Relaxed structures from a DFT study of F on C's site in SiC (P63mc); 4H polytype, hexagonal (h) C site, F relaxed off the site

They can include metastable forms, forms that only their symmetry keeps from distorting, and reference structures, such as a clean host or a free molecule. Many lattices were held, and may come from another functional.

A supercell with the defect (35 C, 1 F and 36 Si atoms, charge +1), relaxed in r2SCAN:
72
Lattice="9.228 0 0 4.614 7.9917 0 0 0 10.0714" pbc="T T T"
Si 6.161 5.334 0.018
Si 10.755 7.986 0.004
C 1.608 2.705 1.777
C 3.075 0.006 1.885
C 9.237 0.018 1.886
C 4.638 2.675 1.878
C 7.71 2.664 1.887
C 3.097 5.345 1.878
C 6.169 5.338 1.91
C 9.232 5.326 1.886
C 10.76 7.989 1.888
Si 9.3 1.818 2.222
Si 3.107 1.785 2.481
Si 6.16 1.765 2.515
Si 4.628 4.449 2.517
Si 7.703 4.435 2.537
Si 10.789 4.464 2.481
Si 6.154 7.119 2.536
Si 9.22 7.1 2.518
Si 12.298 7.118 2.515
F 9.739 2.073 3.896
C 6.108 1.737 4.401
C 3.103 1.779 4.391
C 4.616 4.442 4.41
C 7.699 4.361 4.434
C 10.781 4.463 4.39
C 9.179 7.077 4.409
C 12.247 7.087 4.403
C 6.088 7.154 4.432
Si 3.046 -0.001 5.038
Si 4.632 2.669 5.033
Si 3.088 5.343 5.034
Si 6.145 5.326 5.047
Si 9.211 5.304 5.039
Si 10.712 7.962 5.035
Si 7.603 2.551 5.142
Si 1.74 2.781 5.053
Si 13.7 7.975 5.142
C 10.739 2.649 6.88
C 4.611 2.66 6.916
C 6.146 5.326 6.93
C 9.221 5.32 6.918
C 12.298 5.329 6.916
C 7.679 7.991 6.918
C 10.749 7.983 6.923
C 7.655 2.653 6.99
C 13.814 7.968 6.99
Si 1.527 0.868 7.543
Si 3.087 3.559 7.532
Si 9.205 3.553 7.543
Si 4.603 0.884 7.554
Si 7.664 0.874 7.591
Si 6.134 3.56 7.575
Si 4.611 6.198 7.575
Si 7.684 6.213 7.554
Si 10.756 6.209 7.554
C 1.539 0.894 9.428
C 4.612 0.891 9.446
C 3.098 3.566 9.406
C 9.233 3.552 9.428
C 7.692 6.218 9.448
C 10.767 6.214 9.446
C 7.678 0.882 9.468
C 6.149 3.564 9.462
C 4.621 6.209 9.463
Si 1.574 2.685 9.992
Si 7.686 2.669 10.045
Si 4.615 7.987 10.045
Si 3.076 0.002 10.065
Si 4.62 2.667 10.063
Si 3.081 5.333 10.063
Si 9.228 5.328 10.065

A supercell with the defect (127 C, 1 F and 128 Si atoms, charge +1), relaxed in r2SCAN:
256
Lattice="12.304 0 0 6.152 10.6556 0 0 0 20.1428" pbc="T T T"
Si 9.239 5.332 0.005
Si 7.7 7.999 0.005
Si 10.772 7.995 -0.001
C 1.607 2.704 1.778
C 3.078 0.008 1.886
C 6.151 0.002 1.887
C 12.309 0.02 1.888
C 4.64 2.677 1.872
C 7.708 2.666 1.886
C 10.786 2.659 1.887
C 3.101 5.343 1.872
C 6.168 5.337 1.887
C 9.245 5.324 1.9
C 12.312 5.326 1.887
C 4.625 8.006 1.887
C 7.695 8.008 1.9
C 10.768 7.993 1.889
C 13.843 7.99 1.887
C 15.378 10.654 1.886
Si 12.377 1.818 2.226
Si 3.113 1.789 2.478
Si 6.167 1.778 2.513
Si 9.231 1.763 2.523
Si 7.702 4.441 2.522
Si 10.783 4.431 2.535
Si 4.634 4.452 2.511
Si 13.872 4.466 2.478
Si 6.159 7.113 2.522
Si 9.233 7.107 2.527
Si 12.304 7.103 2.518
Si 15.389 7.116 2.513
Si 7.691 9.787 2.535
Si 10.766 9.768 2.518
Si 13.835 9.764 2.518
Si 16.908 9.776 2.523
F 12.834 2.085 3.911
C 9.17 1.737 4.412
C 3.121 1.788 4.39
C 6.153 1.769 4.408
C 10.792 4.342 4.434
C 4.63 4.45 4.409
C 7.695 4.433 4.415
C 13.875 4.475 4.39
C 6.148 7.112 4.415
C 9.218 7.098 4.42
C 12.287 7.08 4.413
C 15.374 7.109 4.408
C 13.803 9.745 4.412
C 16.856 9.737 4.412
C 7.618 9.839 4.434
C 10.736 9.765 4.413
Si 3.051 0.007 5.042
Si 4.652 2.674 5.036
Si 7.672 2.661 5.045
Si 6.165 5.335 5.04
Si 9.238 5.298 5.045
Si 12.298 5.303 5.042
Si 3.104 5.357 5.036
Si 7.669 8.015 5.045
Si 10.753 7.984 5.04
Si 13.822 7.974 5.039
Si 16.906 7.978 5.045
Si 12.279 10.647 5.039
Si 15.325 10.624 5.044
Si 10.682 2.523 5.148
Si 1.761 2.793 5.059
Si 18.292 10.653 5.148
C 3.061 0.001 6.924
C 13.812 2.647 6.884
C 4.607 2.661 6.921
C 7.676 2.658 6.931
C 6.148 5.325 6.926
C 9.223 5.318 6.929
C 12.297 5.315 6.924
C 15.374 5.324 6.921
C 7.679 7.992 6.929
C 10.756 7.986 6.925
C 13.829 7.981 6.924
C 16.906 7.983 6.931
C 12.288 10.65 6.924
C 15.361 10.645 6.932
C 10.73 2.649 6.997
C 18.425 10.632 6.997
Si 1.52 0.867 7.561
Si 4.603 0.883 7.559
Si 7.672 0.88 7.564
Si 10.736 0.87 7.609
Si 12.277 3.547 7.561
Si 3.076 3.552 7.556
Si 6.144 3.55 7.564
Si 9.2 3.552 7.585
Si 4.609 6.209 7.563
Si 7.685 6.213 7.558
Si 10.757 6.209 7.56
Si 13.832 6.208 7.559
Si 6.139 8.855 7.585
Si 9.218 8.874 7.56
Si 12.291 8.872 7.559
Si 15.365 8.867 7.564
C 1.524 0.884 9.448
C 4.602 0.882 9.448
C 3.06 3.542 9.442
C 12.294 3.541 9.448
C 10.757 6.208 9.45
C 13.832 6.208 9.448
C 9.217 8.875 9.45
C 12.294 8.873 9.449
C 7.677 0.882 9.454
C 10.745 0.875 9.482
C 6.14 3.547 9.452
C 9.209 3.55 9.468
C 4.604 6.207 9.452
C 7.682 6.211 9.45
C 6.141 8.863 9.468
C 15.369 8.87 9.454
Si 4.605 2.657 10.073
Si 7.676 2.659 10.084
Si 10.751 2.659 10.084
Si 13.83 2.657 10.077
Si 6.145 5.324 10.077
Si 9.218 5.326 10.082
Si 12.296 5.322 10.075
Si 15.37 5.323 10.073
Si 7.684 7.984 10.082
Si 10.758 7.987 10.075
Si 13.832 7.985 10.076
Si 16.907 7.982 10.084
Si 12.293 10.649 10.076
Si 15.362 10.645 10.089
Si 18.444 10.645 10.084
Si 9.219 10.651 10.075
C 4.608 2.662 11.958
C 7.683 2.661 11.965
C 10.761 2.663 11.966
C 13.837 2.661 11.96
C 6.149 5.326 11.961
C 9.224 5.327 11.965
C 12.299 5.324 11.959
C 15.375 5.324 11.958
C 7.687 7.988 11.965
C 10.761 7.989 11.96
C 13.836 7.988 11.96
C 16.912 7.987 11.965
C 9.222 10.653 11.959
C 12.297 10.652 11.96
C 15.371 10.65 11.969
C 18.452 10.652 11.966
Si 3.073 1.774 12.589
Si 6.148 1.773 12.591
Si 9.223 1.774 12.594
Si 12.3 1.774 12.592
Si 4.612 4.439 12.589
Si 7.687 4.439 12.594
Si 10.762 4.439 12.594
Si 13.839 4.438 12.589
Si 6.149 7.102 12.594
Si 9.226 7.103 12.596
Si 12.3 7.102 12.59
Si 15.375 7.102 12.591
Si 7.688 9.765 12.594
Si 10.762 9.765 12.59
Si 13.835 9.764 12.594
Si 16.913 9.765 12.594
C 3.079 1.777 14.481
C 6.155 1.776 14.482
C 9.23 1.777 14.485
C 12.306 1.778 14.483
C 4.617 4.442 14.481
C 7.693 4.442 14.486
C 10.768 4.442 14.485
C 13.844 4.443 14.481
C 6.154 7.106 14.486
C 9.23 7.106 14.487
C 12.305 7.106 14.483
C 15.381 7.107 14.482
C 7.693 9.769 14.485
C 10.768 9.768 14.483
C 13.842 9.768 14.486
C 16.919 9.77 14.485
Si 0.001 0.001 15.103
Si 3.079 0.001 15.103
Si 6.153 0 15.106
Si 9.228 0 15.105
Si 1.541 2.666 15.1
Si 4.619 2.664 15.099
Si 7.692 2.665 15.105
Si 10.767 2.665 15.103
Si 3.079 5.332 15.099
Si 6.155 5.33 15.106
Si 9.23 5.329 15.107
Si 12.306 5.331 15.103
Si 4.615 7.994 15.105
Si 7.692 7.993 15.107
Si 10.768 7.993 15.107
Si 13.842 7.993 15.106
C 0.004 0.002 16.991
C 3.083 0.002 16.99
C 6.156 0.002 16.994
C 9.23 0.001 16.993
C 1.547 2.669 16.988
C 4.626 2.666 16.984
C 7.696 2.666 16.994
C 10.77 2.666 16.991
C 3.083 5.337 16.984
C 6.159 5.332 16.995
C 9.233 5.331 16.997
C 12.309 5.333 16.99
C 4.619 7.997 16.994
C 7.695 7.994 16.997
C 10.77 7.994 16.996
C 13.845 7.994 16.994
Si 1.545 0.888 17.606
Si 4.619 0.891 17.618
Si 7.693 0.889 17.622
Si 10.767 0.889 17.613
Si 3.094 3.562 17.597
Si 6.161 3.556 17.618
Si 9.232 3.555 17.619
Si 12.308 3.557 17.606
Si 4.622 6.221 17.618
Si 7.696 6.219 17.627
Si 10.77 6.218 17.623
Si 13.847 6.218 17.618
Si 6.157 8.881 17.619
Si 9.233 8.882 17.623
Si 12.307 8.881 17.623
Si 15.383 8.881 17.622
C 1.547 0.893 19.501
C 4.619 0.893 19.515
C 7.693 0.89 19.518
C 10.767 0.888 19.512
C 3.111 3.571 19.479
C 6.168 3.558 19.514
C 9.234 3.556 19.519
C 12.313 3.556 19.501
C 4.628 6.225 19.514
C 7.701 6.222 19.526
C 10.772 6.218 19.52
C 13.849 6.217 19.515
C 6.159 8.882 19.519
C 9.233 8.883 19.52
C 12.307 8.881 19.519
C 15.383 8.88 19.518
Si 0.007 0.001 20.109
Si 3.083 0.003 20.133
Si 6.155 0.002 20.139
Si 9.227 -0.001 20.137
Si 1.583 2.69 20.057
Si 4.634 2.673 20.124
Si 7.699 2.665 20.139
Si 10.77 2.669 20.109
Si 3.094 5.34 20.124
Si 6.164 5.334 20.14
Si 12.311 5.332 20.133
Si 4.62 7.998 20.139
Si 13.845 7.993 20.139

A supercell with the defect (35 C, 1 F and 36 Si atoms, charge +1), relaxed in HSE06 with r2SCAN's correction to the forces for the k-mesh:
72
Lattice="9.2062 0 0 4.6031 7.9728 0 0 0 10.0483" pbc="T T T"
Si 6.141 5.317 0.023
Si 10.724 7.963 0.009
C 1.603 2.697 1.778
C 3.066 0.003 1.886
C 9.213 0.015 1.886
C 4.626 2.666 1.878
C 7.689 2.655 1.886
C 3.088 5.33 1.878
C 6.153 5.323 1.911
C 9.208 5.31 1.886
C 10.732 7.967 1.889
Si 9.278 1.814 2.22
Si 3.101 1.781 2.481
Si 6.146 1.76 2.513
Si 4.618 4.438 2.516
Si 7.685 4.424 2.536
Si 10.764 4.453 2.481
Si 6.14 7.102 2.536
Si 9.198 7.083 2.517
Si 12.269 7.101 2.513
F 9.719 2.07 3.892
C 6.099 1.736 4.396
C 3.1 1.778 4.385
C 7.687 4.35 4.429
C 4.61 4.436 4.404
C 10.76 4.457 4.385
C 6.074 7.143 4.429
C 9.16 7.063 4.403
C 12.223 7.075 4.396
Si 3.039 0 5.031
Si 4.624 2.664 5.026
Si 1.737 2.776 5.047
Si 3.083 5.332 5.026
Si 6.133 5.314 5.039
Si 9.19 5.292 5.031
Si 10.687 7.944 5.028
Si 7.592 2.539 5.134
Si 13.666 7.965 5.134
C 10.713 2.641 6.87
C 4.599 2.652 6.904
C 6.131 5.311 6.918
C 9.198 5.306 6.907
C 12.268 5.314 6.904
C 7.66 7.97 6.907
C 10.723 7.962 6.911
C 7.636 2.644 6.979
C 13.78 7.948 6.979
Si 1.519 0.862 7.531
Si 4.588 0.878 7.541
Si 3.075 3.546 7.519
Si 9.179 3.54 7.531
Si 7.662 6.194 7.542
Si 10.727 6.19 7.541
Si 7.642 0.867 7.578
Si 6.115 3.548 7.562
Si 4.597 6.178 7.562
C 1.527 0.885 9.412
C 4.592 0.882 9.429
C 6.126 3.548 9.445
C 9.203 3.536 9.412
C 3.083 3.55 9.388
C 4.603 6.186 9.445
C 7.665 6.196 9.43
C 10.733 6.191 9.429
C 7.651 0.872 9.452
Si 1.565 2.675 9.972
Si 4.604 2.657 10.044
Si 7.662 2.658 10.026
Si 3.069 5.316 10.044
Si 9.201 5.311 10.046
Si 4.599 7.964 10.026
Si 7.666 7.97 10.046

A supercell with the defect (35 C, 1 F and 36 Si atoms, charge +1), relaxed in PBEsol with r2SCAN's correction to the forces for the k-mesh:
72
Lattice="9.2371 0 0 4.6185 7.9995 0 0 0 10.0796" pbc="T T T"
Si 6.16 5.334 0.021
Si 9.232 5.33 -0.001
Si 7.693 7.997 -0.001
Si 10.761 7.991 0.007
C 1.605 2.703 1.79
C 0.007 0.007 1.885
C 3.077 0.002 1.892
C 4.638 2.673 1.886
C 7.708 2.668 1.885
C 3.095 5.345 1.886
C 6.171 5.34 1.913
C 9.238 5.329 1.892
C 10.77 7.995 1.894
Si 9.3 1.814 2.214
Si 3.106 1.785 2.492
Si 6.166 1.769 2.518
Si 7.709 4.442 2.539
Si 4.631 4.451 2.523
Si 10.796 4.464 2.492
Si 6.161 7.122 2.539
Si 9.232 7.108 2.525
Si 12.312 7.122 2.518
F 9.692 2.043 3.908
C 6.129 1.749 4.409
C 3.103 1.781 4.4
C 7.709 4.384 4.438
C 4.624 4.45 4.417
C 10.789 4.467 4.4
C 9.202 7.093 4.417
C 12.274 7.104 4.409
C 6.109 7.155 4.438
Si 3.056 -0.001 5.047
Si 4.635 2.674 5.042
Si 3.092 5.346 5.042
Si 9.224 5.317 5.047
Si 10.734 7.977 5.045
Si 7.606 2.595 5.149
Si 1.732 2.779 5.08
Si 6.154 5.332 5.052
Si 13.746 7.958 5.149
C 4.616 2.66 6.926
C 10.754 2.653 6.91
C 6.153 5.33 6.937
C 9.231 5.326 6.929
C 12.31 5.333 6.926
C 7.689 7.996 6.929
C 10.764 7.991 6.932
C 7.666 2.659 6.999
C 13.834 7.975 6.999
Si 3.087 3.559 7.546
Si 1.529 0.867 7.56
Si 4.606 0.881 7.565
Si 7.672 0.873 7.596
Si 6.135 3.561 7.585
Si 9.214 3.555 7.56
Si 4.613 6.197 7.585
Si 7.689 6.216 7.566
Si 10.765 6.213 7.565
C 1.534 0.886 9.445
C 9.233 3.549 9.445
C 3.094 3.563 9.421
C 4.608 0.885 9.458
C 7.679 0.876 9.476
C 6.144 3.56 9.472
C 4.617 6.205 9.472
C 7.69 6.216 9.46
C 10.769 6.213 9.458
Si 1.569 2.683 10.006
Si 4.618 2.665 10.078
Si 7.686 2.668 10.055
Si 12.315 5.333 10.078
Si 4.614 7.988 10.055
